Relaxed surfaces of SnHf3O8 (P-1)

Miller indices refer to the conventional cell with roughly a = 5.1 Å, b = 5.3 Å, c = 10.4 Å, alpha = 89.9°, beta = 89.9°, gamma = 81.0°. A slab's termination, or an adsorbate's site, needn't be the most stable one. Unless it was free, the lattice is the bulk crystal's, which may come from another functional.

A (11-2) slab (24 Hf, 64 O and 8 Sn atoms), relaxed in r2SCAN+rVV10:
96
Lattice="6.873 0 0 0.1648 12.9624 0 0 0 26.7464" pbc="T T F"
O 6.9 2.529 7.528
O 3.495 9.021 7.456
O 0.453 9.908 7.92
O 1.794 0.175 7.991
O 3.861 3.466 7.981
O 5.199 6.604 8.104
Hf 1.751 2.402 8.438
Hf 5.232 8.91 8.371
O 5.526 0.38 8.489
O 2.148 6.887 8.547
O 5.134 10.963 8.474
O 1.608 4.485 8.552
Sn 3.564 5.38 8.612
Hf 0.297 11.831 8.605
Hf 5.456 2.449 8.914
Hf 2.089 8.94 8.851
Sn 3.8 12.458 8.871
Hf 0.237 5.965 8.957
O 2.338 11.049 9.422
O 3.433 1.455 9.55
O 5.846 4.499 9.521
O 6.911 7.98 9.536
O 4.019 8.708 9.919
O 0.494 2.085 9.959
O 3.518 5.121 10.605
O 6.996 11.597 10.558
O 0.632 5.859 11.011
O 4.144 12.248 10.975
O 5.147 2.664 11.116
O 1.835 9.064 11.146
Hf 5.431 4.786 11.542
Hf 2.077 11.298 11.509
Hf 3.737 1.323 11.708
Sn 0.247 7.856 11.668
O 1.799 0.323 11.757
O 5.273 6.846 11.751
O 2.345 2.832 11.883
Hf 3.871 8.373 11.91
O 5.789 9.36 11.886
Sn 0.475 1.866 11.953
Hf 5.666 11.335 12.135
Hf 2.155 4.859 12.157
O 5.802 0.568 12.494
O 0.137 3.855 12.616
O 2.546 6.964 12.553
O 3.622 10.401 12.653
O 0.716 11.081 13.009
O 4.06 4.551 13.07
O 3.621 1.027 13.737
O 0.277 7.557 13.676
O 0.714 1.708 14.093
O 4.2 8.254 14.13
O 1.79 5.145 14.193
O 5.408 11.54 14.252
Hf 5.544 0.773 14.611
Hf 2.181 7.25 14.59
Hf 0.465 3.736 14.836
Sn 3.861 10.243 14.794
O 5.42 2.749 14.861
O 1.991 9.277 14.863
O 5.936 5.262 14.996
Hf 0.6 10.786 15.039
O 2.537 11.785 14.99
Sn 4.089 4.253 15.079
Hf 2.259 0.81 15.237
Hf 5.779 7.323 15.204
O 2.501 3.045 15.6
O 6.063 9.445 15.631
O 3.705 6.25 15.736
O 0.357 12.824 15.772
O 0.818 6.987 16.141
O 4.214 0.512 16.188
O 0.318 3.401 16.828
O 3.843 10.023 16.787
O 4.298 4.129 17.21
O 5.363 7.61 17.225
O 0.903 10.654 17.197
O 1.999 1.06 17.325
Hf 4.099 6.143 17.789
Hf 5.754 9.66 17.832
Hf 2.248 3.169 17.896
Sn 0.702 12.614 17.875
Hf 4.04 0.278 18.141
Sn 0.773 6.729 18.135
O 2.188 5.222 18.199
O 2.729 7.624 18.195
O 6.076 1.146 18.273
Hf 2.586 9.706 18.309
O 5.683 11.728 18.257
Hf 5.977 3.199 18.375
O 6.011 5.504 18.642
O 3.884 2.2 18.826
O 0.476 8.643 18.765
O 2.542 11.934 18.755
O 4.31 9.579 19.219
O 0.841 3.088 19.291

A (112) slab (24 Hf, 64 O and 8 Sn atoms), relaxed in r2SCAN+rVV10:
96
Lattice="6.873 0 0 -0.5553 12.8441 0 0 0 26.8947" pbc="T T F"
O 1.731 2.319 7.458
O 4.83 8.67 7.528
O 1.884 7.879 7.949
O 5.54 1.599 8.015
O 3.375 4.749 8.007
O -0.311 11.069 8.058
Hf 3.448 2.553 8.399
O 3.395 0.449 8.532
O 0.186 4.481 8.533
Sn -0.277 8.939 8.468
O 3.396 10.911 8.539
O 6.574 6.884 8.639
Hf 1.685 5.995 8.694
Hf 4.82 12.469 8.662
Sn 0.332 2.462 8.87
Hf 3.437 8.867 8.889
Hf 1.491 11.805 8.943
Hf 5.157 5.381 8.986
O 0.532 0.339 9.434
O 3.685 6.755 9.589
O 1.301 9.801 9.623
O 4.865 3.479 9.696
O 2.166 2.824 9.949
O 5.274 9.218 9.999
O 4.633 12.65 10.596
O 1.437 6.181 10.672
O 5.611 5.518 11.005
O 1.805 12.045 11.008
O -0.04 2.324 11.055
O 3.107 8.693 11.235
Hf 0.252 0.154 11.56
Sn 3.29 6.591 11.626
Hf 5.271 3.565 11.766
Hf 1.554 10.005 11.766
O -0.385 10.985 11.802
O 3.866 2.065 11.919
O 3.349 4.583 11.885
Hf 1.958 3.034 11.966
O 0.186 8.497 11.972
Hf 5.126 9.439 11.956
Sn 3.891 0.078 12.173
Hf 0.06 6.498 12.225
O 3.588 10.814 12.545
O 1.648 1.078 12.721
O 0.406 4.313 12.665
O 4.894 7.398 12.695
O 5.748 0.429 13.045
O 1.962 6.785 13.129
O 5.071 3.797 13.849
O 1.429 10.285 13.766
O 2.298 3.149 14.173
O 5.37 9.673 14.2
O 2.985 12.757 14.229
O -0.198 6.257 14.349
Sn 0.055 4.148 14.721
Hf 3.33 10.573 14.67
Hf 1.989 1.193 14.929
Hf 5.138 7.632 14.939
O 3.205 8.573 14.923
O 0.08 2.161 14.975
O 0.042 12.487 15.009
Hf 5.548 0.661 15.129
O 3.776 6.086 15.093
Hf 1.837 7.066 15.129
Hf 3.694 4.072 15.334
Sn 0.101 10.48 15.268
O 0.284 8.378 15.66
O 3.986 1.902 15.84
O 1.585 5.026 15.887
O 4.653 11.552 15.889
O 1.954 10.889 16.223
O 5.631 4.42 16.299
O 1.78 1.403 16.946
O 4.99 7.852 16.896
O 5.954 0.747 17.199
O 2.09 7.27 17.272
O -0.294 10.315 17.306
O 3.414 3.887 17.46
Hf 5.106 11.689 17.909
Sn 3.614 1.765 18.025
Hf 1.9 5.265 17.952
Hf -0.046 8.204 18.005
Hf 5.443 4.602 18.233
Hf 1.706 11.076 18.201
O 3.69 10.187 18.256
O 0.552 3.777 18.362
O -0.006 6.16 18.356
Sn 3.668 8.132 18.427
O 3.205 12.589 18.362
Hf 0.498 1.674 18.495
O 3.702 6.002 18.837
O 5.279 2.627 18.88
O 1.507 9.192 18.945
O 0.016 12.321 18.887
O 2.215 1.908 19.437
O 5.434 8.401 19.367

A (-112) slab (24 Hf, 64 O and 8 Sn atoms), relaxed in r2SCAN+rVV10:
96
Lattice="7.8835 0 0 -0.226 12.4252 0 0 0 25.6873" pbc="T T F"
O 4.9 3.417 7.561
O 0.875 9.641 7.578
O 1.987 0.112 7.737
O 5.28 0.399 7.833
O 5.804 6.236 7.8
O 1.163 6.605 7.793
O 0.046 3.276 8.095
O 3.805 9.489 8.119
Sn 2.081 8.302 8.386
Hf 6.107 2.13 8.463
Hf 7.643 5.463 8.567
Hf 3.578 11.718 8.565
Hf 4.341 4.926 8.702
Hf 0.276 11.198 8.701
Sn 1.644 1.98 8.79
Hf 5.465 8.14 8.758
O 7.796 0.813 9.112
O 2.686 3.748 9.147
O 3.667 7.015 9.057
O 6.49 9.942 9.098
O 3.256 1 9.687
O 5.992 4.305 9.709
O 7.042 7.196 9.708
O 1.911 10.756 9.713
O 5.776 1.819 10.434
O 0.719 5.306 10.362
O 4.523 11.48 10.399
O 1.722 8.171 10.454
O 4.932 8.536 10.703
O 1.142 2.387 10.764
O 3.884 5.284 10.921
O 7.614 11.45 10.948
Sn 5.928 10.268 11.159
Hf 2.099 4.131 11.251
Hf 7.512 1.117 11.376
Hf 3.449 7.322 11.385
Hf 4.129 0.793 11.512
Hf 0.071 6.985 11.504
Hf 1.468 10.15 11.591
Sn 5.537 4.02 11.668
O 3.813 2.851 11.913
O 7.521 9.023 11.911
O 6.516 5.755 12.124
O 2.427 11.912 12.092
O 5.886 0.201 12.476
O 6.969 2.889 12.477
O 1.858 6.237 12.466
O 2.89 9.073 12.518
O 0.6 1.015 13.21
O 1.684 3.703 13.211
O 4.453 7.256 13.169
O 5.485 10.092 13.222
O 4.916 4.418 13.595
O 0.828 10.574 13.563
O 3.757 1.053 13.774
O 7.706 7.307 13.777
Sn 1.806 12.309 14.019
Hf 5.876 6.18 14.097
Hf 3.44 3.111 14.175
Hf 7.272 9.344 14.183
Hf 0.058 2.787 14.311
Hf 3.895 9.007 14.302
Hf 5.245 12.198 14.437
Sn 1.416 6.061 14.528
O 7.613 4.879 14.739
O 3.46 11.045 14.766
O 6.427 1.517 14.923
O 2.412 7.794 14.984
O 5.621 8.158 15.233
O 1.794 2.085 15.253
O 2.821 4.849 15.288
O 6.624 11.024 15.325
O 4.314 2.904 16.001
O 5.433 5.573 15.974
O 0.302 9.133 15.98
O 1.352 12.024 15.979
O 4.884 0.156 16.54
O 7.658 3.091 16.575
O 0.853 6.387 16.59
O 3.676 9.314 16.63
Sn 5.926 1.924 16.898
Hf 1.878 8.189 16.929
Hf 7.068 5.132 16.987
Hf 3.002 11.403 16.986
Hf 3.765 4.611 17.122
Hf 7.584 10.866 17.12
Hf 1.463 1.774 17.225
Sn 5.263 8.027 17.301
O 7.524 0.628 17.592
O 3.538 6.841 17.568
O 2.29 3.505 17.854
O 6.181 9.724 17.894
O 1.539 10.093 17.887
O 5.583 3.792 17.951
O 2.67 0.487 18.126
O 6.468 6.688 18.109

A (1-12) slab (24 Hf, 64 O and 8 Sn atoms), relaxed in r2SCAN+rVV10:
96
Lattice="7.8835 0 0 0.4017 12.2028 0 0 0 25.9216" pbc="T T F"
O 2.817 6.37 7.532
O 6.541 0.212 7.598
O 3.781 3.453 7.776
O 8.031 9.625 7.791
O 7.057 3.116 7.88
O 3.348 9.266 7.884
O 5.926 6.327 8.12
O 1.755 0.299 8.16
Hf 7.822 1.369 8.508
Hf 4.148 7.529 8.499
Hf 5.625 4.287 8.578
Sn 2.305 4.758 8.584
Sn 1.881 10.38 8.621
Hf 6.449 10.825 8.71
Hf 7.602 7.706 8.784
O 5.867 8.829 8.762
Hf 3.426 1.6 8.871
O 1.686 2.829 9.183
O 0.689 5.853 9.231
O 4.828 12.022 9.271
O 5.007 2.549 9.732
O 3.913 5.363 9.694
O 8.099 11.467 9.713
O 1.311 8.626 9.759
O 6.521 4.508 10.425
O 2.797 10.612 10.446
O 7.544 1.667 10.549
O 3.945 7.833 10.544
O 7.034 7.386 10.726
O 2.898 1.221 10.816
O 6.014 10.455 10.963
O 1.829 4.461 11.226
Hf 8.001 5.576 11.332
Hf 4.256 11.63 11.313
Hf 1.428 2.487 11.454
Sn 5.908 2.794 11.506
Sn 5.592 8.52 11.608
Hf 2.189 8.884 11.566
Hf 3.555 5.761 11.679
Hf 7.688 11.877 11.7
O 1.799 6.905 11.873
O 5.5 0.807 12.029
O 4.459 3.977 12.22
O 0.774 10.15 12.237
O 7.606 3.471 12.51
O 4 9.625 12.513
O 0.832 0.737 12.582
O 5.061 6.785 12.623
O 2.371 2.617 13.298
O 6.599 8.666 13.339
O 7.709 5.932 13.411
O 3.833 11.98 13.409
O 2.973 5.426 13.702
O 7.059 11.455 13.685
O 1.931 8.595 13.893
O 5.633 2.497 14.048
Hf 3.877 3.641 14.242
Hf 8.029 9.728 14.221
Sn 1.839 0.883 14.314
Hf 5.242 0.518 14.355
Sn 1.523 6.608 14.416
Hf 6.003 6.915 14.468
Hf 7.314 3.827 14.589
Hf 3.577 9.975 14.609
O 5.602 4.942 14.695
O 1.819 11.15 14.958
O 4.534 8.182 15.106
O 0.397 2.016 15.195
O 3.487 1.57 15.377
O 7.771 7.735 15.373
O 0.911 4.894 15.496
O 5.036 10.993 15.476
O 6.12 0.777 16.163
O 3.518 4.039 16.228
O 2.424 6.854 16.19
O 7.617 10.138 16.209
O 6.743 3.549 16.69
O 5.745 6.574 16.739
O 3.005 9.583 16.651
Hf 7.713 1.696 17.137
Hf 4.005 7.803 17.051
O 1.564 0.574 17.16
Hf 1.384 10.781 17.211
Sn 5.126 4.645 17.337
Hf 1.807 5.115 17.343
Sn 5.952 11.225 17.301
Hf 3.283 1.874 17.423
Hf 7.493 8.033 17.414
O 1.505 3.075 17.802
O 5.677 9.104 17.761
O 4.083 0.137 18.037
O 0.374 6.286 18.041
O 3.65 5.95 18.145
O 7.685 11.98 18.13
O 0.891 9.191 18.323
O 4.614 3.032 18.389

A (010) slab (12 Hf, 32 O and 4 Sn atoms), relaxed in r2SCAN+rVV10 with the first 20 atoms held:
48
Lattice="5.1098 0 0 -0.1991 10.2213 0 0 0 25.268" pbc="T T F"
O 3.649 1.667 10.731
O 3.633 6.779 10.73
Sn 1.948 7.87 11.029
Hf 1.958 2.784 11.105
Hf 4.897 0.235 11.526
Hf 4.791 5.365 11.528
O 3.095 4.267 11.883
O 3.014 9.32 11.93
O 1.373 1.305 12.384
O 1.229 6.536 12.472
O 0.761 3.823 12.796
O 0.617 9.054 12.884
O 4.086 1.039 13.338
O 4.005 6.093 13.385
Hf 2.308 4.995 13.739
Hf 2.203 10.125 13.742
Sn 0.042 2.489 14.239
Hf 0.031 7.575 14.163
O 3.467 3.58 14.538
O 3.45 8.692 14.537
O 0.38 3.645 7.644
O 0.342 8.797 7.639
O 3.236 1.055 7.929
O 3.165 6.17 7.955
Hf 1.635 4.91 8.534
Hf 1.563 10.063 8.558
Sn 4.397 2.427 8.828
Hf 4.348 7.547 8.779
O 2.862 3.627 9.293
O 2.851 8.772 9.294
O 0.854 1.323 9.679
O 0.835 6.439 9.696
O 0.484 3.96 10.223
O 0.458 9.026 10.258
O 1.532 1.333 15.01
O 1.506 6.399 15.045
O 1.155 3.92 15.572
O 1.136 9.036 15.589
O 4.248 1.587 15.974
O 4.237 6.732 15.975
Sn 2.702 7.932 16.44
Hf 2.752 2.812 16.489
Hf 0.427 0.296 16.71
Hf 0.355 5.449 16.734
O 3.934 4.189 17.313
O 3.863 9.305 17.338
O 1.647 1.562 17.629
O 1.609 6.714 17.624

A (11-2) slab (24 Hf, 64 O and 8 Sn atoms), relaxed in r2SCAN+rVV10:
96
Lattice="6.873 0 0 0.1648 12.9624 0 0 0 29.2233" pbc="T T F"
O 3.497 9.028 8.695
O 6.902 2.534 8.768
O 1.795 0.171 9.23
O 3.859 3.465 9.22
O 0.453 9.908 9.16
O 5.199 6.599 9.338
Hf 5.233 8.907 9.611
O 5.521 0.377 9.709
Hf 1.751 2.399 9.682
O 5.136 10.956 9.736
O 1.61 4.477 9.817
O 2.142 6.882 9.763
Hf 0.297 11.83 9.845
Sn 3.563 5.379 9.851
Hf 2.088 8.935 10.086
Sn 3.799 12.454 10.11
Hf 5.455 2.445 10.15
Hf 0.235 5.962 10.196
O 2.339 11.045 10.663
O 3.434 1.451 10.788
O 5.847 4.495 10.762
O 6.911 7.975 10.773
O 0.488 2.064 11.196
O 4.013 8.683 11.154
O 3.522 5.131 11.845
O 6.999 11.608 11.799
O 0.632 5.861 12.25
O 4.144 12.25 12.215
O 5.146 2.662 12.352
O 1.834 9.061 12.382
Hf 2.077 11.298 12.748
Hf 5.431 4.785 12.782
Hf 3.737 1.324 12.947
Sn 0.246 7.857 12.907
O 1.801 0.321 13.01
O 5.276 6.844 13.002
O 2.342 2.833 13.107
Hf 3.87 8.371 13.148
O 5.786 9.361 13.107
Sn 0.475 1.864 13.191
Hf 2.155 4.858 13.393
Hf 5.666 11.334 13.372
O 5.802 0.567 13.737
O 2.547 6.963 13.795
O 0.136 3.852 13.853
O 3.622 10.397 13.889
O 0.713 11.067 14.245
O 4.057 4.539 14.306
O 0.279 7.57 14.917
O 3.623 1.042 14.978
O 0.715 1.712 15.334
O 1.79 5.145 15.428
O 4.2 8.257 15.37
O 5.407 11.541 15.487
Hf 2.181 7.25 15.83
Hf 5.544 0.775 15.852
Sn 3.862 10.245 16.032
O 5.424 2.748 16.116
Hf 0.467 3.738 16.075
O 1.995 9.276 16.117
O 5.934 5.265 16.221
O 2.535 11.788 16.213
Sn 4.09 4.252 16.317
Hf 0.599 10.785 16.276
Hf 5.778 7.323 16.441
Hf 2.26 0.811 16.475
O 2.503 3.048 16.841
O 6.063 9.447 16.871
O 3.705 6.248 16.974
O 0.358 12.821 17.008
O 4.21 0.5 17.424
O 0.815 6.978 17.378
O 3.848 10.045 18.028
O 0.323 3.426 18.07
O 0.902 10.658 18.435
O 4.298 4.134 18.45
O 5.363 7.614 18.461
O 1.997 1.064 18.561
Hf 4.101 6.147 19.028
Hf 2.249 3.173 19.137
Hf 5.755 9.663 19.073
Sn 0.702 12.617 19.113
Hf 4.04 0.279 19.379
Sn 0.774 6.73 19.373
O 2.727 7.631 19.407
O 6.074 1.153 19.488
O 2.194 5.227 19.46
Hf 2.586 9.71 19.542
O 5.689 11.732 19.514
Hf 5.977 3.202 19.612
O 6.01 5.51 19.886
O 0.477 8.644 20.003
O 2.542 11.938 19.994
O 3.884 2.2 20.064
O 0.84 3.081 20.528
O 4.307 9.575 20.455

A (110) slab (18 Hf, 48 O and 6 Sn atoms), relaxed in r2SCAN+rVV10:
72
Lattice="6.873 0 0 -0.1952 10.2214 0 0 0 28.3723" pbc="T T F"
O 1.714 1.906 7.356
O 5.122 3.455 8.203
Sn 3.406 2.434 8.271
O 5.925 0.843 8.461
Hf 0.179 2.459 8.613
O 2.028 3.589 9.14
O 3.595 5.96 9.294
O 3.51 0.88 9.495
Hf 5.325 5.29 10.023
Hf 5.543 0.076 10.215
O 0.457 6.225 10.176
O 6.654 3.712 10.298
O 0.166 9.05 10.302
O 0.703 1.371 10.352
Hf 2.194 5.132 10.377
O 3.764 9.028 10.745
Hf 1.938 10.119 10.706
O 4.025 4.164 11.062
O 5.211 6.683 11.454
O 5.267 1.526 11.589
Hf 0.263 7.521 11.806
Sn 0.214 2.574 11.981
O 2.353 6.495 12.078
O 2.616 1.19 12.212
O 1.825 3.814 12.274
Sn 3.871 7.873 12.425
O 1.701 8.955 12.407
Hf 3.853 2.799 12.529
O 5.715 8.86 12.725
O 5.752 3.612 13.066
O 0.366 1.13 13.416
O 0.158 6.183 13.396
Hf 2.057 5.386 13.911
Hf 2.188 0.243 14.052
O 4.161 6.477 14.072
O 3.602 9.056 14.132
O 4.156 1.389 14.241
O 3.596 3.969 14.3
Hf 5.569 10.203 14.32
Hf 5.701 5.059 14.461
O 0.727 4.262 14.976
O 0.519 9.316 14.956
O 2.006 6.833 15.306
O 2.043 1.585 15.647
Hf 3.905 7.647 15.844
Sn 3.887 2.572 15.947
O 6.056 1.49 15.965
O 5.933 6.631 16.098
O 5.142 9.255 16.161
O 5.405 3.95 16.294
Sn 0.671 7.871 16.391
Hf 0.622 2.925 16.567
O 2.491 8.919 16.783
O 2.547 3.762 16.918
O 3.733 6.282 17.31
O 3.993 1.418 17.627
Hf 5.819 0.326 17.667
Hf 5.564 5.313 17.996
O 0.181 9.074 18.02
O 0.719 1.395 18.07
O 1.104 6.733 18.075
Hf 2.41 0.148 18.158
O 0.428 4.22 18.196
Hf 2.433 5.156 18.349
O 4.248 9.565 18.878
O 4.163 4.486 19.079
O 5.73 6.856 19.232
Hf 0.706 7.986 19.759
O 1.833 9.603 19.911
Sn 4.352 8.011 20.102
O 2.636 6.991 20.17
O 6.044 8.539 21.017

A (10-2) slab (18 Hf, 48 O and 6 Sn atoms), relaxed in r2SCAN+rVV10:
72
Lattice="5.3464 0 0 1.3339 14.5342 0 0 0 24.4057" pbc="T T F"
O 2.552 0.905 7.537
O 3.234 8.072 7.586
O 5.382 0.724 7.684
O 6.068 7.972 7.657
O 3.635 5.205 7.756
O 4.331 12.526 7.821
O 1.028 4.454 7.915
Hf 1.882 9.651 7.936
O 1.729 11.736 7.922
Sn 1.177 2.402 7.992
Hf 2.022 6.324 8.089
Hf 2.682 13.633 8.107
O 5.511 9.958 9.008
O 4.847 2.736 9.099
Hf 3.852 0.929 9.214
Hf 4.551 8.156 9.181
Hf 4.639 4.731 9.37
Sn 5.428 11.939 9.359
O 2.283 2.347 9.609
O 5.843 6.455 9.642
O 2.877 9.572 9.569
O 6.445 13.698 9.674
O 3.126 6.556 9.827
O 3.674 14.026 9.802
O 4.133 11.691 11.039
O 3.514 4.318 11.074
O 1.442 11.536 11.121
O 0.852 4.34 11.156
O 3.808 1.371 11.295
O 4.499 8.684 11.251
Sn 1.898 6.128 11.43
Hf 2.612 13.358 11.416
Hf 2.099 2.667 11.602
Hf 2.769 9.911 11.593
O 1.167 0.843 11.8
O 1.819 8.167 11.763
O 5.574 6.354 12.606
O 6.256 13.565 12.642
Hf 4.642 4.53 12.804
Hf 5.306 11.821 12.813
Sn 4.843 1.069 12.975
Hf 5.462 8.374 12.989
O 2.933 5.827 13.111
O 0.543 2.858 13.25
O 3.576 13.048 13.155
O 3.227 2.88 13.332
O 1.287 10.196 13.285
O 3.941 10.041 13.367
O 3.615 0.642 14.579
O 4.401 7.706 14.603
O 1.63 8.034 14.732
O 0.898 0.742 14.764
O 4.458 4.851 14.797
O 5.198 12.16 14.837
Hf 2.102 2.466 15.035
Sn 2.647 9.792 15.047
Hf 2.889 6.268 15.191
Hf 3.524 13.576 15.225
O 1.895 4.462 15.307
O 2.564 11.774 15.398
Hf 4.719 0.873 16.317
Hf 5.392 8.098 16.299
Sn 5.564 4.796 16.413
O 0.366 2.744 16.491
O 0.999 9.996 16.483
Hf 6.193 12.08 16.469
O 3.106 1.993 16.65
O 3.744 9.206 16.584
O 1.359 6.474 16.722
O 2.007 13.76 16.749
O 4.841 13.66 16.82
O 4.189 6.292 16.868

A (102) slab (18 Hf, 48 O and 6 Sn atoms), relaxed in r2SCAN+rVV10:
72
Lattice="5.3464 0 0 -1.4553 14.2396 0 0 0 24.6183" pbc="T T F"
O -0.149 4.53 7.626
O 2.681 4.714 7.69
O -0.884 11.686 7.667
O 1.948 11.765 7.696
O 0.807 0.45 7.818
O 0.073 7.574 7.823
O 2.798 8.037 7.94
O 3.558 0.929 7.953
Hf 3.828 2.982 8.021
Hf 3.102 10.085 8.024
Sn 3.93 6.285 8.109
Hf 3.202 13.375 8.171
O 2.181 2.735 9.156
O 1.47 9.837 9.192
Hf 1.151 4.497 9.257
Sn 0.416 11.574 9.294
Hf 1.914 0.71 9.383
Hf 1.201 7.817 9.453
O 4.88 3.051 9.622
O 4.152 10.157 9.645
O 2.413 6.135 9.748
O 1.697 13.273 9.748
O -0.246 6.061 9.854
O -0.979 13.183 9.86
O 2.774 8.279 11.147
O 0.765 1.094 11.186
O 0.075 8.222 11.228
O 3.465 1.221 11.293
O 1.076 4.067 11.344
O 0.336 11.192 11.345
Hf 3.885 6.544 11.511
Sn 4.757 2.802 11.636
Hf 3.156 13.678 11.551
Hf 3.966 9.88 11.684
O 3.725 4.514 11.863
O 3.009 11.65 11.851
O 2.198 6.343 12.755
O 1.458 13.446 12.768
Hf 1.956 0.977 12.934
Sn 1.165 8.054 12.982
Hf 2.037 4.313 13.107
Hf 1.311 11.418 13.067
O -0.5 6.79 13.274
O 2.457 9.636 13.325
O -1.216 13.905 13.274
O 0.501 2.635 13.391
O -0.189 9.763 13.432
O 3.148 2.578 13.471
O 0.822 4.796 14.764
O 0.1 11.913 14.758
O 3.509 4.722 14.87
O 2.77 11.823 14.87
O 1.77 0.7 14.973
O 1.042 7.806 14.996
Hf 4.721 3.04 15.165
Hf 4.008 10.146 15.236
Sn -1.296 13.522 15.324
O 4.452 1.02 15.426
Hf -0.575 6.36 15.362
O 3.741 8.122 15.462
Hf 1.265 11.721 16.448
Sn 1.993 4.572 16.509
Hf 2.82 0.772 16.595
Hf 2.094 7.875 16.597
O 3.125 2.819 16.679
O 2.365 9.928 16.665
O 0.503 3.283 16.795
O -0.231 10.406 16.801
O 3.241 6.142 16.929
O 2.519 13.332 16.922
O 0.725 6.327 16.992
O 0.005 13.411 16.952

A (-111) slab (24 Hf, 64 O and 8 Sn atoms), relaxed in r2SCAN+rVV10 with the first 37 atoms held:
96
Lattice="7.8835 0 0 3.8727 10.8472 0 0 0 28.635" pbc="T T F"
O 4.88 8.183 11.995
O 6.925 2.136 12.189
Hf 7.948 6.368 12.295
Hf 3.494 6.778 12.286
O 0.645 0.163 12.392
O 6.562 4.963 12.586
O 3.757 0.032 12.95
Sn 5.921 9.664 12.913
O 9.735 5.384 12.999
O 1.69 2.769 13.15
O 7.526 8.229 13.244
Hf 9.336 9.419 13.184
O 4.897 3.352 13.666
O 10.708 8.088 13.846
Hf 7.907 1.54 13.911
Hf 3.447 1.909 13.905
O 4.519 6.208 13.969
O 6.457 0.097 14.149
Hf 5.892 4.877 14.632
O 7.701 6.066 14.571
O 1.781 0.679 14.666
O 5.492 8.912 14.817
O 7.597 3.416 14.866
Sn 9.306 4.632 14.903
O 8.665 9.333 15.23
O 2.826 3.286 15.424
Hf 3.85 7.518 15.529
Hf 7.279 7.928 15.521
O 4.43 1.313 15.627
O 2.464 6.113 15.821
Sn 9.706 10.814 16.147
O 7.542 1.182 16.185
O 5.637 6.533 16.233
O 5.475 3.919 16.385
Hf 5.237 10.568 16.419
O 3.428 9.379 16.479
O 8.682 4.501 16.901
O 4.963 4.025 7.574
O 7.943 1.624 7.699
O 8.014 4.163 8.135
Hf 6.417 2.904 8.276
Sn 1.653 2.481 8.461
O 5.813 6.713 8.559
O 9.213 7.041 8.579
O 3.138 1.216 8.71
Hf 4.371 5.198 9.099
Hf 7.729 5.923 9.092
O 8.657 9.788 9.079
O 2.718 4.004 9.241
O 5.911 1.584 9.717
Sn 9.974 8.502 9.706
O 3.816 9.662 9.653
O 6.007 4.247 9.892
O 3.707 7.065 10.029
Hf 5.46 8.273 9.984
Hf 4.074 0.376 10.242
O 0.999 2.23 10.37
Hf 7.494 0.642 10.709
O 8.642 5.134 10.748
O 7.039 7.152 10.678
O 6.418 9.912 10.766
O 3.924 4.91 11.331
Hf 2.105 3.73 11.372
O 9.738 10.421 11.421
O 3.81 2.275 11.52
O 9.611 7.779 11.615
Sn 5.503 3.452 11.72
Hf 7.214 3.083 17.034
O 6.66 9.288 17.043
Hf 3.869 2.69 17.107
O 8.209 7.29 17.191
O 2.368 1.253 17.374
O 5.639 1.788 17.856
Hf 9.64 6.083 17.926
O 3.637 7.198 17.905
O 9.283 10.1 17.983
O 3.419 4.56 18.075
Sn 5.235 5.941 18.454
O 4.702 10.358 18.592
O 8.15 2.273 18.703
O 6.618 4.444 18.694
Hf 7.622 8.688 18.738
Hf 10.917 9.125 18.747
O 3.638 2.3 19.296
O 6.238 7.448 19.259
O 9.41 7.79 19.296
Sn 1.908 1.042 19.365
Hf 5.324 0.873 19.646
O 9.215 4.976 19.709
O 7.361 10.579 19.807
Hf 3.073 4.073 20.064
Hf 7.655 3.453 20.152
O 4.447 5.392 20.303
O 10.431 10.312 20.251
O 6.14 2.353 20.744
O 1.575 2.524 20.84
